Relaxed crystal structures

Fe3Co4Si (I4/mmm), relaxed in r2SCAN:
{"group": "I4/mmm", "cell": {"a": 3.995, "c": 11.263}, "sites": [["Fe", "2a", 0, 0, 0], ["Fe", "4e", 0, 0, 0.2525], ["Co", "8g", 0, 0.5, 0.1244], ["Si", "2b", 0, 0, 0.5]]}
